Relaxed point defects in SbNaO2 (C2/c)

Each is one defect in a periodic cell, named by the atoms that it adds and removes. Nearby atoms may have rearranged, and its site needn't be the most stable one. Unless it was free, the lattice is the bulk crystal's, which may come from another functional.

One O vacancy (Na32O63Sb32, charge +2), loosely relaxed in r2SCAN+rVV10:
127
Lattice="10.9834 0 -0.016 3.6948 0 11.5998 1.8474 -16.1751 5.7999" pbc="T T T"
Na 2.517 -2.8 1.438
Na 8.005 -2.777 1.432
Na 10.766 -1.054 1.457
Na 5.267 -1.029 1.452
O 6.305 -6.035 2.632
O 11.794 -6.013 2.634
O 3.519 -5.319 2.65
O 9.002 -5.314 2.643
O 1.124 -2.326 3.19
O 6.611 -2.299 3.172
O 9.359 -1.451 3.187
O 3.869 -1.444 3.195
Sb 7.577 -11.368 4.288
Sb 10.333 -9.654 4.313
Na 4.818 -6.404 4.341
Na 10.317 -6.374 4.344
Na 2.076 -4.756 4.348
Na 7.565 -4.788 4.35
Sb 10.306 -2.748 4.348
Sb 2.066 -11.421 4.369
Sb 4.804 -9.704 4.389
Sb 4.824 -2.736 4.354
Sb 2.072 -1.05 4.361
Sb 7.567 -1.037 4.35
O 5.822 -10.97 5.529
O 11.265 -10.963 5.487
O 8.599 -10.177 5.49
O 3.031 -2.311 5.536
O 8.516 -2.306 5.527
O 11.259 -1.451 5.504
O 5.773 -1.438 5.512
O 3.103 -10.264 5.62
O 11.647 -14.627 6.047
O 3.336 -6.014 6.047
O 6.132 -5.358 6.038
O 11.616 -5.295 6.039
O 6.149 -14.697 6.055
O 3.412 -13.857 6.106
O 8.901 -13.839 6.09
O 8.833 -6.038 6.054
Na 9.743 -11.601 7.093
Na 12.476 -9.703 7.117
Sb 4.382 -15.178 7.226
Sb 9.874 -15.134 7.221
Na 4.361 -11.56 7.203
Na 7.106 -9.822 7.17
Sb 4.407 -4.821 7.216
Sb 9.863 -4.813 7.229
Na 9.868 -1.066 7.247
Na 4.365 -1.011 7.244
Sb 7.101 -13.46 7.257
Sb 12.643 -13.453 7.266
Sb 7.135 -6.539 7.266
Sb 12.621 -6.484 7.253
Na 7.124 -2.776 7.269
Na 12.628 -2.819 7.263
O 8.05 -14.767 8.402
O 13.545 -14.779 8.41
O 5.298 -13.868 8.406
O 10.813 -13.825 8.405
O 8.096 -5.255 8.427
O 13.594 -5.2 8.4
O 5.403 -6.02 8.455
O 10.904 -5.982 8.454
O 10.923 -10.352 8.679
O 5.598 -10.183 8.919
O 8.325 -10.96 8.959
O 5.712 -2.272 8.983
O 11.209 -2.281 8.977
O 2.969 -1.401 8.992
O 8.461 -1.42 8.984
O 13.662 -10.439 9.454
Sb 11.96 -11.454 9.89
Sb 9.356 -9.609 10.004
Na 6.656 -15.387 10.138
Na 9.361 -13.747 10.11
Sb 4.226 -9.37 10.095
Na 9.412 -6.263 10.138
Na 3.913 -6.123 10.148
Na 12.146 -4.674 10.132
Sb 12.157 -0.997 10.143
Na 12.162 -15.389 10.152
Na 3.932 -13.725 10.164
Sb 6.691 -11.395 10.206
Na 6.676 -4.689 10.151
Sb 3.921 -2.692 10.152
Sb 9.412 -2.705 10.154
Sb 6.669 -0.997 10.152
O 10.654 -10.603 11.23
O 7.624 -2.272 11.325
O 13.117 -2.263 11.317
O 4.878 -1.419 11.327
O 10.371 -1.42 11.318
O 4.917 -10.596 11.429
O 7.821 -10.222 11.356
O 10.766 -14.704 11.848
O 7.925 -5.998 11.832
O 13.424 -5.991 11.833
O 5.271 -14.77 11.883
O 8.014 -13.867 11.867
O 13.513 -13.813 11.877
O 5.236 -5.21 11.88
O 10.722 -5.244 11.852
Sb 6.227 -13.459 13.011
Sb 11.7 -13.404 13.01
Sb 6.203 -6.5 13.029
Sb 11.702 -6.498 13.019
Sb 8.976 -15.138 13.059
Sb 14.425 -15.133 13.059
Na 8.986 -11.493 13.086
Na 6.295 -9.744 13.134
Na 11.605 -9.673 13.147
Sb 8.952 -4.818 13.06
Sb 14.442 -4.8 13.064
Na 14.635 -11.619 13.185
O 7.185 -14.681 14.222
O 12.661 -14.625 14.224
O 9.914 -13.809 14.184
O 15.408 -13.83 14.181
O 13.011 -10.793 14.637
O 10.175 -10.186 14.733
O 7.518 -10.933 14.789
O 4.763 -10.203 14.758
Na 5.773 -15.22 15.945
Na 11.25 -15.21 15.926
Na 8.506 -13.394 15.944
Na 14.015 -13.451 15.954

One O vacancy (Na32O63Sb32, charge +1, atomic moments summing to 0.5 μB), loosely relaxed in r2SCAN+rVV10:
127
Lattice="10.9834 0 -0.016 3.6948 0 11.5998 1.8474 -16.1751 5.7999" pbc="T T T"
Na 2.514 -2.773 1.439
Na 8.008 -2.744 1.434
Na 10.763 -0.999 1.45
Na 5.267 -0.989 1.451
O 6.306 -6.039 2.633
O 11.797 -6.012 2.64
O 3.518 -5.316 2.647
O 9.002 -5.328 2.64
O 1.118 -2.309 3.184
O 6.611 -2.291 3.173
O 3.866 -1.446 3.187
O 9.358 -1.444 3.18
Sb 2.07 -11.405 4.349
Sb 7.561 -11.381 4.316
Sb 10.322 -9.668 4.318
Na 4.817 -6.397 4.341
Na 10.318 -6.382 4.343
Na 7.564 -4.771 4.343
Sb 4.823 -2.732 4.349
Sb 10.305 -2.74 4.341
Sb 7.565 -1.021 4.35
Sb 4.8 -9.679 4.365
Na 2.075 -4.744 4.353
Sb 2.068 -1.033 4.359
O 5.807 -10.935 5.534
O 11.282 -10.944 5.502
O 8.614 -10.201 5.514
O 3.027 -2.31 5.525
O 8.516 -2.3 5.52
O 11.262 -1.46 5.51
O 5.769 -1.441 5.515
O 3.096 -10.218 5.568
O 3.333 -6.014 6.045
O 8.831 -6.033 6.045
O 6.13 -5.345 6.039
O 11.613 -5.298 6.042
O 6.165 -14.71 6.067
O 11.655 -14.675 6.077
O 8.915 -13.853 6.097
O 3.422 -13.842 6.108
Sb 4.375 -15.158 7.237
Sb 9.873 -15.153 7.245
Na 4.321 -11.527 7.195
Na 9.852 -11.538 7.217
Na 7.158 -9.829 7.179
Na 12.55 -9.774 7.18
Sb 12.613 -6.506 7.249
Sb 4.396 -4.824 7.224
Sb 9.857 -4.815 7.231
Na 4.359 -0.982 7.243
Na 9.866 -1.043 7.246
Sb 7.116 -13.452 7.255
Sb 12.611 -13.44 7.292
Sb 7.129 -6.545 7.255
Na 7.115 -2.751 7.258
Na 12.623 -2.809 7.254
O 13.563 -14.752 8.422
O 8.07 -14.735 8.422
O 5.321 -13.88 8.421
O 10.828 -13.878 8.432
O 8.097 -5.276 8.429
O 13.593 -5.233 8.408
O 5.402 -6.027 8.451
O 10.9 -5.988 8.452
O 2.944 -10.648 8.928
O 11.057 -10.209 8.899
O 5.736 -10.106 8.902
O 8.402 -11.009 8.998
O 5.708 -2.278 8.979
O 11.202 -2.297 8.974
O 2.961 -1.439 8.978
O 8.456 -1.433 8.978
Sb 4.163 -9.487 9.94
Na 6.672 -15.308 10.145
Na 12.138 -15.28 10.138
Na 9.411 -13.479 10.13
Sb 9.345 -9.658 10.117
Na 9.407 -6.319 10.135
Na 3.913 -6.208 10.149
Na 6.673 -4.706 10.148
Na 12.144 -4.691 10.133
Sb 3.922 -2.711 10.15
Sb 6.664 -0.999 10.149
Sb 12.158 -1.012 10.136
Na 3.92 -13.597 10.16
Sb 6.666 -11.402 10.166
Sb 12.208 -11.15 10.197
Sb 9.405 -2.716 10.151
O 4.793 -10.748 11.297
O 7.619 -2.275 11.322
O 13.116 -2.281 11.311
O 4.872 -1.431 11.322
O 10.369 -1.44 11.317
O 10.381 -10.78 11.365
O 7.665 -10.2 11.36
O 7.922 -6.003 11.833
O 13.421 -6.005 11.832
O 10.718 -5.277 11.847
O 5.261 -14.766 11.88
O 10.745 -14.69 11.853
O 7.999 -13.859 11.86
O 13.497 -13.855 11.873
O 5.231 -5.241 11.873
Sb 8.967 -15.135 13.037
Sb 6.211 -13.457 13.013
Sb 11.699 -13.418 13.03
Sb 6.207 -6.515 13.037
Sb 11.704 -6.525 13.021
Sb 14.425 -15.148 13.057
Na 14.563 -11.616 13.131
Na 8.949 -11.469 13.064
Na 6.191 -9.78 13.066
Na 11.6 -9.747 13.114
Sb 8.958 -4.825 13.054
Sb 14.442 -4.813 13.058
O 7.173 -14.684 14.218
O 12.653 -14.677 14.22
O 9.909 -13.839 14.197
O 15.393 -13.84 14.185
O 12.994 -10.832 14.671
O 4.727 -10.222 14.734
O 10.186 -10.187 14.745
O 7.508 -10.904 14.758
Na 11.256 -15.199 15.935
Na 8.514 -13.397 15.949
Na 5.781 -15.169 15.969
Na 14.021 -13.439 15.971

One Sb vacancy (Na32O64Sb31, charge -3), loosely relaxed in r2SCAN+rVV10:
127
Lattice="10.9834 0 -0.016 3.6948 0 11.5998 1.8474 -16.1751 5.7999" pbc="T T T"
Na 8.013 -2.469 1.382
Na 10.76 -0.799 1.439
Na 5.266 -0.689 1.448
Na 2.53 -2.471 1.509
O 6.307 -5.973 2.643
O 11.808 -6.01 2.637
O 3.516 -5.275 2.647
O 9.021 -5.333 2.645
O 6.572 -2.165 3.096
O 9.354 -1.501 3.148
O 3.82 -1.269 3.21
O 1.13 -2.286 3.269
Sb 2.107 -11.421 4.345
Sb 7.591 -11.37 4.314
Na 10.327 -6.367 4.336
Na 4.818 -6.326 4.339
Na 7.565 -4.649 4.347
Sb 10.313 -2.763 4.322
Sb 4.742 -2.646 4.307
Sb 7.585 -1.006 4.317
Sb 4.832 -9.661 4.383
Sb 10.354 -9.689 4.396
Na 2.088 -4.581 4.376
Sb 1.976 -0.892 4.421
O 8.443 -2.412 5.439
O 5.807 -10.956 5.51
O 11.325 -11.003 5.527
O 8.617 -10.199 5.547
O 3.017 -2.433 5.47
O 5.746 -1.434 5.509
O 3.108 -10.207 5.558
O 11.184 -1.522 5.572
O 11.262 -15.489 5.737
O 6.28 -14.699 5.998
O 8.826 -6.035 6.034
O 6.128 -5.314 6.05
O 11.62 -5.323 6.035
O 8.966 -13.846 6.148
O 3.417 -13.737 6.127
O 3.338 -6.023 6.053
Sb 4.25 -15.132 7.182
Sb 7.113 -13.45 7.241
Na 4.227 -11.785 7.184
Na 7.112 -9.989 7.241
Na 12.599 -9.908 7.231
Sb 7.118 -6.552 7.244
Sb 12.608 -6.548 7.236
Sb 9.863 -4.824 7.227
Na 7.115 -2.728 7.246
Na 12.605 -2.7 7.238
Na 4.379 -0.945 7.239
Sb 9.977 -15.131 7.302
Na 9.999 -11.787 7.288
Sb 4.373 -4.825 7.257
Na 9.849 -0.951 7.253
O 5.262 -13.847 8.337
O 10.81 -13.734 8.351
O 10.895 -6.021 8.435
O 8.106 -5.309 8.434
O 13.596 -5.319 8.433
O 7.947 -14.699 8.486
O 5.41 -6.033 8.453
O 2.962 -15.487 8.744
O 2.896 -11.009 8.947
O 5.605 -10.206 8.928
O 11.112 -10.215 8.916
O 3.048 -1.524 8.918
O 8.415 -10.966 8.97
O 11.207 -2.435 9.02
O 8.483 -1.427 8.985
O 5.79 -2.415 9.057
Na 12.102 -14.906 9.889
Na 9.306 -13.475 10.046
Na 6.537 -15.267 10.096
Na 3.879 -13.556 10.068
Sb 12.118 -11.42 10.134
Sb 3.869 -9.699 10.079
Sb 9.392 -9.671 10.094
Na 3.909 -6.369 10.142
Na 9.414 -6.328 10.144
Na 6.669 -4.647 10.139
Na 12.145 -4.582 10.111
Sb 12.251 -0.888 10.062
Sb 6.629 -11.371 10.169
Sb 3.918 -2.764 10.169
Sb 9.487 -2.639 10.186
Sb 6.644 -1.003 10.178
O 13.099 -2.282 11.217
O 10.386 -10.83 11.344
O 13.167 -10.186 11.302
O 7.68 -10.137 11.328
O 4.878 -1.508 11.347
O 10.415 -1.268 11.285
O 4.89 -10.81 11.358
O 7.664 -2.157 11.399
O 10.766 -14.689 11.847
O 7.927 -5.973 11.842
O 13.413 -6.016 11.832
O 5.213 -5.333 11.838
O 10.718 -5.28 11.835
O 5.273 -14.659 11.888
O 8.017 -13.811 11.894
O 13.516 -13.794 11.876
Sb 8.963 -15.109 13.038
Sb 14.45 -15.113 13.036
Sb 11.705 -13.397 13.011
Na 8.962 -11.451 13.038
Na 14.452 -11.47 13.03
Na 11.711 -9.803 13.025
Sb 11.697 -6.514 13.03
Sb 8.966 -4.767 13.04
Sb 14.456 -4.82 13.033
Sb 6.218 -13.399 13.068
Na 6.208 -9.805 13.056
Sb 6.232 -6.513 13.056
O 7.158 -14.691 14.231
O 12.648 -14.65 14.199
O 9.903 -13.806 14.181
O 15.395 -13.802 14.196
O 7.536 -10.828 14.736
O 13.029 -10.813 14.724
O 4.75 -10.19 14.774
O 10.239 -10.135 14.751
Na 11.384 -15.27 15.988
Na 14.036 -13.55 16.011
Na 8.614 -13.482 16.03
Na 5.816 -14.899 16.188

One Sb vacancy (Na32O64Sb31, charge -2, atomic moments summing to 0.8 μB), loosely relaxed in r2SCAN+rVV10:
127
Lattice="10.9834 0 -0.016 3.6948 0 11.5998 1.8474 -16.1751 5.7999" pbc="T T T"
Na 7.99 -2.531 1.388
Na 10.761 -0.855 1.439
Na 5.267 -0.703 1.449
Na 2.547 -2.535 1.505
O 6.304 -5.961 2.645
O 11.806 -6.002 2.639
O 3.512 -5.256 2.643
O 9.017 -5.323 2.64
O 6.519 -2.115 3.079
O 9.33 -1.537 3.116
O 3.772 -1.186 3.247
O 1.134 -2.293 3.264
Sb 2.1 -11.426 4.348
Sb 7.589 -11.387 4.313
Na 10.325 -6.365 4.338
Na 4.815 -6.332 4.337
Na 7.569 -4.685 4.348
Sb 10.301 -2.767 4.311
Sb 4.725 -2.582 4.313
Sb 7.585 -1.007 4.309
Sb 4.83 -9.686 4.385
Sb 10.348 -9.703 4.395
Na 2.079 -4.593 4.364
Sb 1.936 -0.887 4.414
O 8.434 -2.421 5.42
O 5.802 -10.987 5.513
O 11.324 -11.013 5.529
O 8.615 -10.217 5.548
O 3.009 -2.348 5.492
O 11.164 -1.483 5.534
O 5.756 -1.402 5.515
O 11.19 -15.57 5.613
O 3.109 -10.224 5.564
O 6.241 -14.717 6.017
O 3.334 -5.997 6.044
O 8.827 -6.01 6.037
O 6.124 -5.291 6.046
O 11.616 -5.288 6.042
O 8.937 -13.884 6.114
O 3.405 -13.776 6.177
Sb 4.307 -15.15 7.187
Sb 7.113 -13.465 7.242
Na 4.221 -11.778 7.191
Na 7.11 -9.979 7.237
Na 12.603 -9.892 7.23
Sb 7.115 -6.527 7.242
Sb 12.606 -6.52 7.234
Sb 4.371 -4.801 7.246
Sb 9.858 -4.803 7.237
Na 7.114 -2.737 7.247
Na 12.606 -2.711 7.24
Na 4.38 -0.898 7.246
Na 9.847 -0.908 7.244
Sb 9.921 -15.149 7.3
Na 10.002 -11.78 7.282
O 10.82 -13.773 8.306
O 5.293 -13.884 8.37
O 5.404 -6.008 8.446
O 10.897 -5.998 8.441
O 8.109 -5.294 8.44
O 13.595 -5.285 8.425
O 7.987 -14.719 8.464
O 3.036 -15.569 8.866
O 2.901 -11.013 8.948
O 5.608 -10.222 8.927
O 11.115 -10.234 8.91
O 8.423 -10.99 8.966
O 11.218 -2.349 9
O 3.067 -1.479 8.959
O 8.476 -1.399 8.982
O 5.799 -2.425 9.076
Na 12.105 -14.883 9.906
Na 6.581 -15.236 10.117
Na 3.911 -13.52 10.104
Na 9.334 -13.441 10.051
Sb 12.128 -11.431 10.127
Sb 3.877 -9.701 10.081
Sb 9.398 -9.688 10.089
Na 3.901 -6.37 10.135
Na 9.417 -6.34 10.15
Na 6.662 -4.688 10.138
Na 12.148 -4.599 10.121
Sb 12.294 -0.89 10.076
Sb 6.635 -11.388 10.165
Sb 3.93 -2.769 10.179
Sb 9.504 -2.58 10.184
Sb 6.645 -1.006 10.186
O 13.096 -2.294 11.226
O 10.462 -1.185 11.246
O 10.392 -10.855 11.335
O 4.894 -10.833 11.348
O 7.683 -10.155 11.324
O 13.173 -10.204 11.299
O 7.713 -2.111 11.417
O 4.901 -1.542 11.377
O 10.765 -14.695 11.848
O 7.929 -5.965 11.843
O 13.409 -6.009 11.83
O 5.212 -5.329 11.84
O 10.717 -5.261 11.841
O 5.274 -14.693 11.895
O 8.016 -13.826 11.885
O 13.514 -13.821 11.879
Sb 8.963 -15.113 13.04
Sb 14.454 -15.138 13.034
Sb 11.708 -13.415 13.02
Na 14.454 -11.458 13.027
Na 8.962 -11.441 13.034
Na 11.709 -9.816 13.02
Sb 11.693 -6.509 13.027
Sb 8.963 -4.757 13.042
Sb 14.455 -4.816 13.032
Sb 6.216 -13.415 13.063
Na 6.212 -9.812 13.055
Sb 6.232 -6.509 13.06
O 7.161 -14.695 14.234
O 12.652 -14.691 14.19
O 9.908 -13.826 14.196
O 15.397 -13.825 14.192
O 7.532 -10.853 14.739
O 13.028 -10.837 14.727
O 10.238 -10.156 14.75
O 4.747 -10.203 14.773
Na 11.349 -15.234 15.973
Na 14.007 -13.51 15.976
Na 8.585 -13.446 16.032
Na 5.811 -14.879 16.172

One interstitial O atom (Na32O65Sb32, charge -2), loosely relaxed in r2SCAN+rVV10:
129
Lattice="10.9834 0 -0.016 3.6948 0 11.5998 1.8474 -16.1751 5.7999" pbc="T T T"
Na 2.504 -2.806 1.435
Na 8.008 -2.729 1.438
Na 5.259 -0.906 1.429
Na 10.754 -0.85 1.415
O 6.276 -5.986 2.655
O 11.744 -5.944 2.684
O 3.498 -5.215 2.655
O 8.953 -5.227 2.662
O 1.128 -2.283 3.185
O 6.612 -2.261 3.172
O 3.87 -1.43 3.181
O 9.367 -1.436 3.17
Sb 7.59 -11.333 4.322
Sb 10.32 -9.597 4.298
Na 4.785 -6.359 4.343
Na 10.264 -6.339 4.346
Sb 4.827 -2.713 4.342
Sb 10.318 -2.721 4.332
Sb 7.576 -0.992 4.345
Sb 2.056 -11.319 4.35
Sb 4.819 -9.646 4.392
Na 2.054 -4.724 4.369
Na 7.527 -4.711 4.367
Sb 2.077 -1.001 4.35
O 5.817 -10.917 5.538
O 11.308 -10.78 5.529
O 8.611 -10.136 5.526
O 3.035 -2.286 5.517
O 8.521 -2.294 5.506
O 5.784 -1.451 5.53
O 11.276 -1.466 5.526
O 3.112 -10.174 5.595
O 11.659 -14.917 6.131
O 6.241 -14.832 6.141
O 8.958 -13.87 6.109
O 3.51 -13.844 6.08
O 3.308 -6.018 6.057
O 8.795 -6 6.052
O 6.094 -5.285 6.075
O 11.595 -5.294 6.066
Sb 12.632 -13.367 7.206
Na 9.906 -11.467 7.229
Sb 12.58 -6.555 7.248
Na 7.112 -2.748 7.243
Na 12.6 -2.733 7.225
Na 4.37 -0.935 7.245
Na 9.854 -0.944 7.228
Sb 4.357 -15.163 7.271
Sb 9.921 -15.147 7.283
Sb 7.126 -13.463 7.264
Na 4.359 -11.472 7.301
Na 7.164 -9.867 7.254
Sb 7.077 -6.528 7.269
Sb 4.325 -4.83 7.283
Sb 9.843 -4.821 7.259
Na 12.657 -9.926 7.366
O 13.542 -14.736 8.337
O 5.333 -13.912 8.446
O 10.857 -13.83 8.437
O 13.573 -5.323 8.443
O 8.1 -14.646 8.495
O 5.391 -5.99 8.482
O 10.871 -6.018 8.462
O 8.083 -5.293 8.451
O 13.475 -11.818 8.729
O 5.686 -10.251 8.872
O 8.471 -10.998 8.952
O 11.104 -10.236 8.99
O 5.711 -2.28 8.968
O 11.207 -2.318 8.971
O 2.963 -1.454 8.964
O 8.464 -1.462 8.965
Na 12.176 -15.068 10.129
Na 9.365 -13.344 10.128
Na 3.852 -13.229 10.098
Sb 6.628 -11.442 10.112
Sb 9.354 -9.664 10.117
Sb 3.935 -9.592 10.147
Na 12.157 -4.735 10.148
Sb 3.922 -2.721 10.144
Sb 9.414 -2.738 10.145
Sb 6.672 -1.008 10.146
Sb 12.157 -1.012 10.125
Na 6.644 -15.111 10.156
Sb 12.05 -11.511 10.199
Na 9.381 -6.397 10.16
Na 6.647 -4.751 10.175
Na 4 -6.448 10.313
O 4.809 -11.13 11.153
O 13.19 -10.296 11.272
O 7.612 -10.197 11.3
O 7.62 -2.291 11.313
O 13.114 -2.285 11.297
O 10.37 -1.458 11.314
O 4.876 -1.439 11.311
O 10.314 -10.726 11.443
O 4.686 -8.31 11.361
O 7.896 -5.979 11.839
O 10.681 -5.279 11.843
O 10.777 -14.782 11.927
O 8.029 -13.878 11.914
O 13.519 -13.891 11.881
O 13.375 -5.87 11.854
O 5.307 -14.8 11.954
O 5.235 -5.154 11.952
Na 5.926 -9.614 12.771
Na 14.444 -11.421 12.972
Na 8.856 -11.292 13.03
Na 11.718 -9.775 12.998
Sb 11.7 -6.474 13.047
Sb 8.966 -15.161 13.084
Sb 14.463 -15.167 13.055
Sb 6.219 -13.447 13.079
Sb 11.713 -13.445 13.053
Sb 6.168 -6.501 13.083
Sb 8.917 -4.797 13.054
Sb 14.434 -4.732 13.081
O 12.688 -14.71 14.237
O 15.42 -13.904 14.239
O 7.193 -14.694 14.271
O 9.944 -13.915 14.261
O 13.024 -10.844 14.717
O 4.73 -10.12 14.729
O 7.528 -10.874 14.802
O 10.23 -10.128 14.753
Na 8.541 -13.331 15.949
Na 5.808 -15.16 16.012
Na 11.291 -15.17 15.967
Na 14.04 -13.451 15.972

One interstitial O atom (Na32O65Sb32, charge -1, atomic moments summing to 0.7 μB), loosely relaxed in r2SCAN+rVV10:
129
Lattice="10.9834 0 -0.016 3.6948 0 11.5998 1.8474 -16.1751 5.7999" pbc="T T T"
Na 2.502 -2.836 1.444
Na 7.983 -2.781 1.435
Na 5.247 -0.959 1.443
Na 10.749 -0.983 1.434
O 6.28 -5.992 2.677
O 11.75 -5.959 2.695
O 3.497 -5.248 2.677
O 8.964 -5.246 2.687
O 1.108 -2.266 3.175
O 6.598 -2.28 3.175
O 3.86 -1.437 3.186
O 9.343 -1.449 3.173
Sb 2.083 -11.339 4.31
Sb 7.562 -11.338 4.318
Sb 4.814 -9.638 4.331
Sb 10.321 -9.638 4.293
Sb 4.812 -2.728 4.345
Sb 10.309 -2.722 4.34
Sb 2.071 -1.003 4.349
Na 4.795 -6.351 4.372
Na 10.278 -6.358 4.369
Na 2.053 -4.745 4.387
Na 7.536 -4.719 4.386
Sb 7.556 -1.014 4.353
O 5.808 -10.882 5.517
O 11.303 -10.867 5.496
O 3.104 -10.158 5.54
O 8.602 -10.151 5.516
O 3.012 -2.296 5.517
O 8.508 -2.305 5.514
O 5.767 -1.458 5.527
O 11.255 -1.436 5.513
O 6.171 -14.761 6.102
O 11.664 -14.763 6.075
O 8.921 -13.873 6.085
O 3.433 -13.845 6.097
O 3.316 -6.017 6.083
O 8.802 -5.998 6.071
O 6.101 -5.258 6.1
O 11.602 -5.289 6.086
Sb 9.867 -15.171 7.243
Sb 12.597 -13.441 7.223
Na 4.361 -11.444 7.225
Na 9.877 -11.411 7.208
Na 7.121 -9.802 7.226
Na 7.096 -2.779 7.247
Na 12.586 -2.732 7.234
Na 4.348 -0.964 7.235
Na 9.84 -0.962 7.237
Sb 4.352 -15.151 7.269
Sb 7.114 -13.458 7.257
Na 12.641 -9.838 7.267
Sb 7.081 -6.509 7.287
Sb 12.585 -6.547 7.271
Sb 4.324 -4.82 7.307
Sb 9.85 -4.82 7.275
O 8.081 -14.726 8.428
O 13.561 -14.693 8.412
O 5.335 -13.906 8.445
O 10.826 -13.911 8.426
O 5.393 -5.982 8.5
O 10.877 -6.015 8.479
O 8.089 -5.278 8.471
O 13.579 -5.324 8.468
O 8.455 -10.871 8.896
O 5.646 -10.223 8.91
O 11.131 -10.162 8.942
O 2.882 -11.112 8.963
O 5.699 -2.281 8.973
O 11.189 -2.278 8.968
O 8.444 -1.454 8.972
O 2.955 -1.433 8.981
Na 6.643 -15.164 10.149
Na 3.898 -13.247 10.136
Sb 6.696 -11.437 10.078
Sb 12.148 -11.372 10.146
Sb 9.393 -9.638 10.125
Sb 3.911 -2.724 10.143
Sb 9.402 -2.728 10.147
Sb 12.144 -1.007 10.143
Na 12.181 -15.163 10.154
Na 9.422 -13.449 10.157
Sb 3.968 -9.736 10.167
Na 9.391 -6.362 10.181
Na 6.64 -4.758 10.191
Na 12.167 -4.748 10.172
Sb 6.657 -1.015 10.153
Na 3.995 -6.49 10.316
O 4.869 -11.209 11.187
O 7.676 -10.233 11.306
O 13.221 -10.19 11.331
O 4.723 -8.369 11.32
O 7.61 -2.293 11.321
O 13.098 -2.288 11.308
O 4.863 -1.444 11.317
O 10.351 -1.442 11.315
O 10.393 -10.816 11.356
O 5.288 -14.776 11.93
O 10.762 -14.764 11.899
O 8.02 -13.884 11.896
O 13.504 -13.87 11.88
O 7.898 -5.99 11.86
O 13.381 -5.897 11.871
O 10.689 -5.261 11.873
O 5.233 -5.16 11.967
Na 5.975 -9.646 12.786
Sb 14.451 -15.157 13.044
Na 14.453 -11.459 13
Na 8.906 -11.353 13.006
Na 11.727 -9.768 13.021
Sb 8.952 -15.169 13.072
Sb 6.217 -13.449 13.069
Sb 11.694 -13.45 13.052
Sb 6.169 -6.509 13.094
Sb 11.699 -6.476 13.067
Sb 8.919 -4.809 13.079
Sb 14.428 -4.753 13.097
O 12.671 -14.7 14.235
O 9.932 -13.919 14.248
O 15.41 -13.892 14.226
O 7.186 -14.709 14.254
O 13.016 -10.888 14.72
O 4.727 -10.172 14.7
O 10.224 -10.146 14.718
O 7.528 -10.884 14.752
Na 5.758 -15.209 15.944
Na 8.509 -13.384 15.946
Na 13.999 -13.391 15.937
Na 11.258 -15.185 15.954
